Relaxed structures: P63/mmc Cd(10-11) on P63mc Ru7B3(10-10)

4 cells of Cd(10-11) on 2 of Ru7B3(10-10), with [01-1-1] along [1-210]; the film is strained by +0.8% and −4.8% in the plane and +2.6% along its normal. The learned potential PET-MAD placed the film on the substrate, for up to three pairs of terminations. DFT then relaxed up to 6 Å on each side of the interface, with the rest of the substrate held and the rest of the film rigid, and the same atoms of each slab alone.

The interface (B24Cd40Ru56), relaxed in r2SCAN+rVV10:
120
Lattice="0 7.4536 0 -9.3991 0 0 0 0 38.4" pbc="T T F"
Ru -4.905 3.723 7.66
Ru -0.206 3.723 7.66
Ru -6.259 1.412 7.889
Ru -1.56 1.412 7.889
B -8.348 2.009 7.919
B -3.649 2.009 7.919
B -8.356 5.44 7.913
B -3.657 5.44 7.913
Ru -6.264 6.035 7.885
Ru -1.564 6.035 7.885
Ru -8.523 7.452 8.53
Ru -3.823 7.452 8.53
Ru -7.205 3.724 8.806
Ru -2.505 3.724 8.806
B -5.853 7.448 9.311
B -1.153 7.448 9.311
Ru -4.742 2.343 9.826
Ru -0.043 2.343 9.826
Ru -4.743 5.108 9.823
Ru -0.043 5.108 9.823
Ru -7.104 1.428 10.38
Ru -2.405 1.428 10.38
Ru -7.106 6.022 10.382
Ru -2.407 6.022 10.382
B -8.079 3.728 10.783
B -3.38 3.728 10.783
Ru -9.395 0 11.129
Ru -4.695 0 11.129
Ru -6.234 3.726 11.768
Ru -1.535 3.726 11.768
B -5.805 1.61 12.056
B -1.106 1.61 12.056
B -5.805 5.843 12.056
B -1.105 5.843 12.056
Ru -8.569 2.366 12.49
Ru -3.87 2.366 12.49
Ru -8.569 5.087 12.49
Ru -3.87 5.087 12.49
Ru -7.044 0 12.72
Ru -2.345 0 12.72
Ru -9.394 0 13.831
Ru -4.694 0 13.831
Ru -6.225 2.377 14.076
Ru -1.524 2.37 14.077
Ru -6.224 5.082 14.075
Ru -1.521 5.077 14.081
B -8.153 1.602 14.498
B -3.435 1.587 14.494
B -8.15 5.857 14.502
B -3.443 5.856 14.489
Ru -8.555 3.736 14.797
Ru -3.848 3.72 14.79
Ru -7.048 0.005 15.444
Ru -2.349 7.437 15.469
B -5.695 3.741 15.757
B -1.023 3.701 15.751
Ru -4.734 1.412 16.168
Ru -0.049 1.393 16.189
Ru -0.052 6.045 16.193
Ru -4.728 6.052 16.173
Ru -7.092 2.373 16.735
Ru -2.392 2.348 16.798
Ru -7.081 5.1 16.755
Ru -2.394 5.064 16.772
B -3.517 0.037 17.342
B -8.216 7.424 17.319
Ru -4.799 3.738 17.673
Ru -0.076 3.713 17.665
Ru -6.163 7.433 18.016
Ru -1.462 0.006 18.098
B -1.211 5.351 18.534
B -5.985 2.07 18.552
B -1.199 2.067 18.606
Ru -8.575 1.43 18.735
B -5.963 5.407 18.654
Ru -3.939 6.013 18.73
Ru -4.017 1.426 18.798
Ru -8.615 6.025 18.786
Ru -7.189 3.754 19.029
Ru -2.446 3.696 19.073
Cd -4.665 3.905 20.635
Cd -0.053 3.503 20.679
Cd -2.03 5.957 20.782
Cd -6.749 1.811 20.93
Cd -9.105 0.143 21.046
Cd -2.33 1.526 20.99
Cd -4.769 7.193 21.049
Cd -7.2 5.354 21.275
Cd -2.4 3.881 22.872
Cd -4.735 2.071 23.115
Cd -0.127 5.722 23.216
Cd -7.069 0.145 23.253
Cd -0.598 1.497 23.523
Cd -5.192 5.116 23.468
Cd -2.907 7.031 23.505
Cd -7.64 3.292 23.556
Cd -5.192 0.197 25.517
Cd -2.888 2.088 25.479
Cd -0.587 3.921 25.504
Cd -7.569 5.76 25.53
Cd -8.079 1.413 25.897
Cd -5.729 3.276 25.897
Cd -3.379 5.14 25.897
Cd -1.029 7.003 25.897
Cd -3.353 0.181 27.893
Cd -1.003 2.044 27.893
Cd -8.053 3.907 27.893
Cd -5.703 5.771 27.893
Cd -6.174 1.4 28.317
Cd -3.824 3.264 28.317
Cd -1.474 5.127 28.317
Cd -8.524 6.99 28.317
Cd -1.339 0.153 30.426
Cd -8.389 2.017 30.426
Cd -6.039 3.88 30.426
Cd -3.689 5.743 30.426
Cd -4.201 1.343 30.8
Cd -1.852 3.206 30.8
Cd -8.901 5.07 30.8
Cd -6.551 6.933 30.8

The strained slab of P63/mmc Cd(10-11) alone (Cd40), relaxed in r2SCAN+rVV10:
40
Lattice="0 7.4536 0 -9.3991 0 0 0 0 24" pbc="T T F"
Cd -9.109 0.277 6.926
Cd -6.759 2.14 6.926
Cd -4.409 4.004 6.926
Cd -2.059 5.867 6.926
Cd -2.486 1.414 7.34
Cd -0.136 3.278 7.34
Cd -7.186 5.141 7.34
Cd -4.836 7.004 7.34
Cd -7.136 0.189 9.324
Cd -4.787 2.053 9.324
Cd -2.437 3.916 9.324
Cd -0.087 5.779 9.324
Cd -0.548 1.388 9.874
Cd -7.598 3.252 9.874
Cd -5.248 5.115 9.874
Cd -2.898 6.978 9.874
Cd -5.229 0.189 11.787
Cd -2.879 2.052 11.787
Cd -0.529 3.916 11.787
Cd -7.579 5.779 11.787
Cd -8.029 1.392 12.232
Cd -5.679 3.256 12.232
Cd -3.329 5.119 12.232
Cd -0.98 6.983 12.232
Cd -3.303 0.16 14.227
Cd -0.953 2.023 14.227
Cd -8.003 3.887 14.227
Cd -5.653 5.75 14.227
Cd -6.124 1.38 14.652
Cd -3.775 3.243 14.652
Cd -1.425 5.106 14.652
Cd -8.474 6.97 14.652
Cd -1.289 0.133 16.761
Cd -8.339 1.996 16.761
Cd -5.989 3.86 16.761
Cd -3.639 5.723 16.761
Cd -4.152 1.322 17.135
Cd -1.802 3.186 17.135
Cd -8.851 5.049 17.135
Cd -6.501 6.913 17.135

The interface (B24Cd40Ru56), relaxed in r2SCAN+rVV10:
120
Lattice="0 7.4536 0 -9.3991 0 0 0 0 38.4" pbc="T T F"
Ru -4.905 3.723 7.206
Ru -0.206 3.723 7.206
Ru -6.259 1.412 7.435
Ru -1.56 1.412 7.435
Ru -6.264 6.035 7.431
Ru -1.564 6.035 7.431
B -8.348 2.009 7.465
B -3.649 2.009 7.465
B -8.356 5.44 7.459
B -3.657 5.44 7.459
Ru -8.523 7.452 8.077
Ru -3.823 7.452 8.077
Ru -7.205 3.724 8.352
Ru -2.505 3.724 8.352
B -5.853 7.448 8.857
B -1.153 7.448 8.857
Ru -4.742 2.343 9.372
Ru -0.043 2.343 9.372
Ru -4.743 5.108 9.37
Ru -0.043 5.108 9.37
Ru -7.104 1.428 9.926
Ru -2.405 1.428 9.926
Ru -7.106 6.022 9.928
Ru -2.407 6.022 9.928
B -8.079 3.728 10.329
B -3.38 3.728 10.329
Ru -9.395 0 10.675
Ru -4.695 0 10.675
Ru -6.234 3.726 11.315
Ru -1.535 3.726 11.315
B -5.805 1.61 11.602
B -1.106 1.61 11.602
B -5.805 5.843 11.602
B -1.105 5.843 11.602
Ru -8.569 2.366 12.036
Ru -3.87 2.366 12.036
Ru -8.569 5.087 12.036
Ru -3.87 5.087 12.036
Ru -7.044 0 12.266
Ru -2.345 0 12.266
Ru -9.394 0 13.377
Ru -4.694 0 13.377
Ru -6.223 2.384 13.623
Ru -1.529 2.377 13.62
Ru -6.222 5.081 13.623
Ru -1.528 5.079 13.619
B -8.134 1.597 14.039
B -3.457 1.605 14.048
B -8.137 5.864 14.04
B -3.455 5.854 14.049
Ru -8.545 3.731 14.341
Ru -3.853 3.732 14.345
Ru -7.056 0.004 15.019
Ru -2.362 0.002 14.985
B -5.719 3.727 15.315
B -1 3.732 15.304
Ru -4.757 1.415 15.735
Ru -0.04 1.414 15.707
Ru -4.761 6.047 15.736
Ru -0.043 6.053 15.713
Ru -7.097 2.368 16.341
Ru -2.388 2.368 16.288
Ru -7.103 5.091 16.336
Ru -2.393 5.094 16.299
B -8.221 0.014 16.883
B -3.529 0.004 16.852
Ru -4.814 3.734 17.246
Ru -0.142 3.736 17.226
Ru -6.157 0.011 17.625
Ru -1.476 0.003 17.562
B -5.943 2.076 18.177
B -1.325 2.05 18.191
B -5.942 5.387 18.154
B -1.313 5.412 18.2
Ru -8.716 1.447 18.293
Ru -3.892 1.44 18.29
Ru -8.695 6.022 18.291
Ru -3.897 6.036 18.3
Ru -7.184 3.728 18.618
Ru -2.528 3.729 18.583
Cd -4.877 3.709 20.202
Cd -0.03 3.816 20.158
Cd -0.395 7.408 20.409
Cd -4.587 0.059 20.505
Cd -7.09 1.468 20.52
Cd -7.059 5.976 20.507
Cd -2.486 2.132 20.823
Cd -2.463 5.342 20.799
Cd -6.986 3.661 22.407
Cd -9.38 1.934 22.581
Cd -4.75 5.561 22.682
Cd -2.341 7.437 22.721
Cd -0.314 4.877 23.026
Cd -5.153 1.054 23.16
Cd -7.13 6.194 24.119
Cd -2.369 2.528 24.163
Cd -7.435 1.709 24.755
Cd -5.081 3.518 24.755
Cd -2.674 5.367 24.782
Cd -0.322 7.259 24.776
Cd -2.664 0.342 26.507
Cd -0.315 2.205 26.507
Cd -7.364 4.069 26.507
Cd -5.014 5.932 26.507
Cd -5.434 1.527 27.009
Cd -3.084 3.39 27.009
Cd -0.735 5.254 27.009
Cd -7.784 7.117 27.009
Cd -0.715 0.239 28.882
Cd -7.764 2.102 28.882
Cd -5.415 3.965 28.882
Cd -3.065 5.829 28.882
Cd -3.393 1.294 29.518
Cd -1.043 3.157 29.518
Cd -8.092 5.02 29.518
Cd -5.743 6.884 29.518
Cd -8.145 0.097 31.166
Cd -5.795 1.96 31.166
Cd -3.446 3.823 31.166
Cd -1.096 5.687 31.166

The strained slab of P63/mmc Cd(10-11) alone (Cd40), relaxed in r2SCAN+rVV10:
40
Lattice="0 7.4536 0 -9.3991 0 0 0 0 25.6" pbc="T T F"
Cd -4.311 0.162 7.347
Cd -1.967 2.015 7.342
Cd -8.988 3.863 7.335
Cd -6.639 5.733 7.341
Cd -4.496 2.882 8.497
Cd -6.826 0.988 8.552
Cd -2.068 4.636 8.7
Cd -9.105 6.486 8.729
Cd -2.329 0.006 9.54
Cd -9.397 1.875 9.569
Cd -7.048 3.755 9.603
Cd -4.686 5.618 9.57
Cd -4.718 0.673 11.173
Cd -2.372 2.486 11.228
Cd -7.047 6.252 11.236
Cd -0.009 4.347 11.268
Cd -7.407 1.708 11.875
Cd -5.056 3.572 11.879
Cd -2.712 5.435 11.869
Cd -0.362 7.298 11.869
Cd -2.665 0.384 13.651
Cd -0.315 2.247 13.651
Cd -7.364 4.111 13.651
Cd -5.015 5.974 13.651
Cd -5.435 1.569 14.153
Cd -3.085 3.432 14.153
Cd -0.735 5.295 14.153
Cd -7.784 7.159 14.153
Cd -0.716 0.28 16.026
Cd -7.765 2.144 16.026
Cd -5.415 4.007 16.026
Cd -3.065 5.871 16.026
Cd -3.393 1.335 16.662
Cd -1.044 3.199 16.662
Cd -8.093 5.062 16.662
Cd -5.743 6.926 16.662
Cd -8.146 0.139 18.309
Cd -5.796 2.002 18.309
Cd -3.446 3.865 18.309
Cd -1.097 5.729 18.309

The interface (B24Cd40Ru56), relaxed in r2SCAN+rVV10:
120
Lattice="0 7.4536 0 -9.3991 0 0 0 0 38.4" pbc="T T F"
Ru -7.477 3.712 7.227
Ru -2.777 3.712 7.227
Ru -5.063 3.729 7.95
Ru -0.363 3.729 7.95
Ru -6.316 1.491 8.359
Ru -1.617 1.491 8.359
B -8.386 2.025 8.366
B -3.686 2.025 8.366
B -8.385 5.42 8.364
B -3.686 5.42 8.364
Ru -6.323 5.961 8.358
Ru -1.623 5.961 8.358
Ru -8.567 7.453 9.048
Ru -3.868 7.453 9.048
Ru -7.069 3.727 9.687
Ru -2.37 3.727 9.687
B -5.876 7.449 9.805
B -1.176 7.449 9.805
Ru -9.398 2.327 10.292
Ru -4.699 2.327 10.292
Ru -9.398 5.122 10.29
Ru -4.699 5.122 10.29
Ru -7.071 1.396 10.906
Ru -2.371 1.396 10.906
Ru -7.073 6.054 10.909
Ru -2.373 6.054 10.909
B -8.198 3.728 11.441
B -3.499 3.728 11.441
Ru -9.37 0 11.645
Ru -4.671 0 11.645
Ru -6.177 3.726 12.273
Ru -1.477 3.726 12.273
B -5.805 1.607 12.604
B -1.105 1.607 12.604
B -5.805 5.847 12.604
B -1.105 5.847 12.604
Ru -8.569 2.366 13.042
Ru -3.87 2.366 13.042
Ru -8.569 5.087 13.042
Ru -3.87 5.087 13.042
Ru -7.044 0 13.272
Ru -2.345 0 13.272
Ru -4.691 0.001 14.389
Ru -9.388 7.451 14.379
Ru -6.233 2.361 14.628
Ru -1.529 2.371 14.595
Ru -6.224 5.093 14.627
Ru -1.539 5.074 14.591
B -8.155 1.591 15.057
B -3.46 1.607 15.057
B -3.458 5.848 15.053
B -8.146 5.86 15.054
Ru -8.546 3.725 15.395
Ru -3.874 3.726 15.389
Ru -7.048 0.002 16.019
Ru -2.351 -0.001 15.985
B -5.889 3.724 16.3
B -1.123 3.73 16.258
Ru -0.025 1.396 16.75
Ru -0.029 6.048 16.732
Ru -4.747 1.368 16.777
Ru -4.742 6.076 16.779
Ru -2.394 2.317 17.234
Ru -2.389 5.137 17.24
Ru -7.104 2.311 17.369
Ru -7.104 5.141 17.36
B -8.216 7.438 17.923
B -3.525 7.443 17.902
Ru -4.648 3.719 18.022
Ru -0.097 3.728 18.075
Ru -1.496 7.439 18.512
Ru -6.256 7.45 18.73
B -5.64 2.056 18.827
B -5.61 5.398 18.801
B -1.256 2.125 18.94
B -1.334 5.299 19.014
Ru -8.74 1.397 19.397
Ru -3.732 1.479 19.357
Ru -8.77 6.009 19.36
Ru -3.706 5.969 19.396
Cd -7.758 3.721 20.351
Cd -4.023 3.688 20.964
Cd -6.195 5.967 21.147
Cd -6.281 1.449 21.238
Cd -1.496 2.027 21.259
Cd -1.567 5.362 21.378
Cd -3.67 0.102 21.648
Cd -8.814 7.308 21.75
Cd -6.421 3.871 23.206
Cd -8.766 2.214 23.403
Cd -4.065 5.583 23.575
Cd -1.711 0.198 23.72
Cd -9.194 5.152 23.828
Cd -2.167 3.329 23.852
Cd -6.825 7.035 23.932
Cd -4.621 1.575 23.974
Cd -6.921 2.142 25.837
Cd -9.157 0.222 25.894
Cd -4.57 3.933 25.913
Cd -2.143 5.743 25.926
Cd -2.662 1.428 26.292
Cd -0.312 3.292 26.292
Cd -7.362 5.155 26.292
Cd -5.012 7.019 26.292
Cd -7.335 0.196 28.287
Cd -4.986 2.059 28.287
Cd -2.636 3.923 28.287
Cd -0.286 5.786 28.287
Cd -0.757 1.416 28.712
Cd -7.807 3.279 28.712
Cd -5.457 5.143 28.712
Cd -3.107 7.006 28.712
Cd -5.322 0.169 30.821
Cd -2.972 2.032 30.821
Cd -0.622 3.896 30.821
Cd -7.671 5.759 30.821
Cd -8.184 1.358 31.195
Cd -5.834 3.222 31.195
Cd -3.484 5.085 31.195
Cd -1.135 6.949 31.195
